Relaxed surfaces of Mg2Pd6Pt (P42/mnm)

Miller indices refer to the conventional cell with roughly a = 8.3 Å, c = 4.1 Å. A slab's termination, or an adsorbate's site, needn't be the most stable one. Unless it was free, the lattice is the bulk crystal's, which may come from another functional.

A (301) slab (20 Mg, 60 Pd and 10 Pt atoms), relaxed in r2SCAN:
90
Lattice="8.2621 0 0 0 14.5786 0 0 0 23.4306" pbc="T T F"
Pd 1.366 0.923 7.22
Pd 4.139 0.894 7.217
Mg 6.892 0.903 7.164
Pd 2.731 3.296 7.211
Pd 5.527 3.339 7.192
Pt 8.241 3.299 7.233
Mg 1.375 5.727 7.163
Pd 4.123 5.726 7.207
Pd 6.898 5.695 7.216
Pd 2.765 8.212 7.22
Mg 5.502 8.193 7.164
Pd 8.254 8.183 7.217
Pd 1.4 10.585 7.211
Pt 4.152 10.588 7.233
Pd 6.866 10.628 7.192
Pd 0.008 13.015 7.207
Mg 2.756 13.016 7.163
Pd 5.495 12.985 7.216
Mg 2.767 1.739 9.442
Mg 6.893 4.176 9.434
Pt 0.006 6.601 9.427
Pd 2.757 6.591 9.447
Pd 5.508 6.617 9.424
Mg 1.364 9.028 9.442
Mg 5.5 11.466 9.434
Pd 1.374 13.88 9.447
Pt 4.125 13.89 9.427
Pd 6.885 13.906 9.424
Pd 0.017 1.738 9.482
Pd 5.507 1.75 9.458
Pd 1.376 4.184 9.459
Pd 4.142 4.166 9.468
Pd 4.114 9.027 9.482
Pd 6.886 9.039 9.458
Pd 2.756 11.474 9.459
Pd 8.251 11.456 9.468
Pd 2.766 0.184 11.692
Mg 5.503 0.183 11.694
Pd 8.251 0.16 11.724
Pd 1.381 2.593 11.736
Pt 4.131 2.607 11.715
Pd 6.881 2.621 11.695
Mg 2.759 5.031 11.736
Pd 5.496 5.03 11.739
Pd 0.011 5.054 11.707
Pd 4.142 7.449 11.724
Pd 1.365 7.473 11.692
Mg 6.89 7.472 11.694
Pt 0 9.896 11.715
Pd 2.75 9.882 11.736
Pd 5.512 9.91 11.695
Mg 1.372 12.32 11.736
Pd 4.12 12.343 11.707
Pd 6.897 12.319 11.739
Pd 8.245 3.476 13.948
Pd 4.148 10.765 13.948
Mg 1.369 1.038 13.997
Pd 4.12 1.047 13.963
Pd 6.887 1.029 13.971
Pd 2.755 3.464 13.973
Mg 5.496 3.475 13.989
Pd 1.377 5.886 14.006
Pt 4.137 5.902 14.004
Pd 6.888 5.912 13.983
Pd 0.011 8.337 13.963
Mg 2.762 8.327 13.997
Pd 5.507 8.319 13.971
Pd 1.376 10.754 13.973
Mg 6.898 10.764 13.989
Pd 2.754 13.176 14.006
Pd 5.505 13.201 13.983
Pt 8.256 13.191 14.004
Pt 0.021 1.915 16.197
Pd 2.735 1.875 16.239
Pd 5.531 1.918 16.22
Pd 4.123 4.32 16.213
Pd 6.896 4.291 16.211
Pd 2.767 6.808 16.214
Pd 8.254 6.778 16.223
Pd 1.396 9.165 16.239
Pt 4.11 9.204 16.197
Pd 6.862 9.207 16.22
Pd 0.008 11.609 16.213
Pd 5.497 11.58 16.211
Pd 1.364 14.097 16.214
Pd 4.139 14.067 16.223
Mg 1.37 4.311 16.266
Mg 5.506 6.776 16.268
Mg 2.761 11.6 16.266
Mg 6.887 14.066 16.268

A (100) slab (8 Mg, 24 Pd and 4 Pt atoms), relaxed in r2SCAN:
36
Lattice="4.0038 0 0 0 8.2621 0 0 0 29.4672" pbc="T T F"
Pd 0 0.002 7.263
Pd 0 2.769 7.314
Mg 0 5.523 7.268
Pd 2.002 1.386 8.477
Pt 2.002 4.157 8.478
Pd 2.002 6.893 8.505
Pd 0 0.006 9.935
Mg 0 2.743 9.926
Pd 0 5.462 9.918
Pd 2.002 1.369 11.304
Pd 2.002 4.147 11.296
Mg 2.002 6.893 11.291
Pd 0 2.753 12.65
Pd 0 5.504 12.688
Pt 0 8.252 12.664
Mg 2.002 1.365 14.028
Pd 2.002 6.891 14.033
Pd 2.002 4.115 14.054
Pd 0 2.76 15.434
Mg 0 5.496 15.439
Pd 0 8.246 15.413
Pd 2.002 1.372 16.779
Pt 2.002 4.121 16.804
Pd 2.002 6.884 16.818
Pd 0 0.016 18.172
Mg 0 2.762 18.177
Pd 0 5.5 18.163
Pd 2.002 1.331 19.549
Pd 2.002 4.137 19.532
Mg 2.002 6.874 19.541
Pt 0 0.026 20.99
Pd 0 2.762 20.963
Pd 0 5.517 20.99
Mg 2.002 1.392 22.2
Pd 2.002 4.133 22.205
Pd 2.002 6.9 22.153

A (110) slab (8 Mg, 24 Pd and 4 Pt atoms), relaxed in r2SCAN:
36
Lattice="4.0038 0 0 0 11.6843 0 0 0 24.0863" pbc="T T F"
Pd 2.002 0 7.235
Pd 0 1.89 7.22
Pd 2.002 3.782 7.241
Mg 0 5.842 7.205
Pd 2.002 7.902 7.241
Pd 0 9.795 7.22
Pt 2.002 5.842 9.037
Mg 2.002 1.908 9.139
Pd 0 3.907 9.108
Pd 0 7.777 9.108
Mg 2.002 9.776 9.139
Pt 0 0 9.161
Pd 2.002 3.89 11.04
Mg 0 5.842 11.025
Pd 2.002 7.794 11.04
Pd 2.002 0 11.083
Pd 0 1.94 11.097
Pd 0 9.745 11.097
Pd 2.002 1.952 13.046
Pd 0 3.903 12.989
Pd 2.002 5.842 13.003
Pd 0 7.782 12.989
Pd 2.002 9.732 13.046
Mg 0 0 13.062
Mg 2.002 3.934 14.947
Pt 0 5.842 14.925
Mg 2.002 7.75 14.947
Pt 2.002 0 15.049
Pd 0 1.935 14.978
Pd 0 9.749 14.978
Pd 2.002 2.06 16.846
Pd 2.002 9.624 16.846
Mg 0 0 16.881
Pd 0 3.952 16.866
Pd 2.002 5.842 16.852
Pd 0 7.732 16.866

A (201) slab (16 Mg, 48 Pd and 8 Pt atoms), relaxed in r2SCAN:
72
Lattice="8.2621 0 0 0 11.5058 0 0 0 25.3591" pbc="T T F"
Pd 8.248 7.645 7.345
Pd 2.752 7.704 7.334
Mg 5.509 7.67 7.317
Pd 1.39 10.005 7.706
Pt 4.146 9.978 7.74
Pd 6.86 10.007 7.715
Mg 2.753 0.838 8.102
Pd 5.498 0.794 8.16
Pd 8.26 0.834 8.156
Pd 1.375 3.24 8.637
Pd 4.136 3.206 8.633
Mg 6.898 3.243 8.557
Pd 2.737 5.571 9.015
Pd 5.514 5.586 9.037
Pt 8.245 5.564 9.038
Pd 4.123 7.94 9.635
Pd 6.895 7.947 9.633
Mg 1.369 7.981 9.617
Mg 5.501 10.348 10.062
Pd 8.249 10.346 10.089
Pd 2.754 10.356 10.089
Pd 1.375 1.217 10.514
Pt 4.125 1.221 10.498
Pd 6.889 1.243 10.504
Pd 0.008 3.611 10.987
Mg 2.766 3.598 10.968
Pd 5.513 3.595 10.992
Pd 1.372 5.99 11.455
Pd 4.146 5.96 11.475
Mg 6.898 5.982 11.461
Pd 2.756 8.347 12.008
Pt 0.007 8.366 11.994
Pd 5.516 8.367 11.983
Pd 4.124 10.753 12.45
Mg 1.373 10.739 12.471
Pd 6.898 10.732 12.476
Pd 2.767 1.627 12.883
Mg 5.504 1.62 12.888
Pd 8.255 1.606 12.909
Pd 1.385 3.992 13.376
Pt 4.138 3.993 13.365
Pd 6.887 4.012 13.351
Pd 0.015 6.399 13.885
Mg 2.767 6.377 13.898
Pd 5.503 6.37 13.904
Pd 4.139 8.749 14.372
Pd 1.382 8.764 14.367
Mg 6.897 8.761 14.391
Pd 5.506 11.142 14.845
Pd 2.758 11.116 14.855
Pt 8.256 11.138 14.861
Mg 1.37 2.011 15.297
Pd 4.118 2.013 15.27
Pd 6.885 2.004 15.27
Pd 2.764 4.412 15.727
Mg 5.5 4.378 15.743
Pd 8.254 4.419 15.724
Pd 1.383 6.773 16.322
Pt 4.114 6.795 16.321
Pd 6.868 6.788 16.344
Pd 5.506 9.119 16.722
Pd 0.005 9.153 16.726
Mg 2.767 9.117 16.802
Pd 4.129 0.02 17.203
Pd 1.367 0.059 17.199
Mg 6.884 0.016 17.257
Pt 0.015 2.381 17.62
Pd 2.729 2.352 17.644
Pd 5.521 2.354 17.653
Mg 1.378 4.689 18.042
Pd 4.117 4.714 18.014
Pd 6.883 4.656 18.025
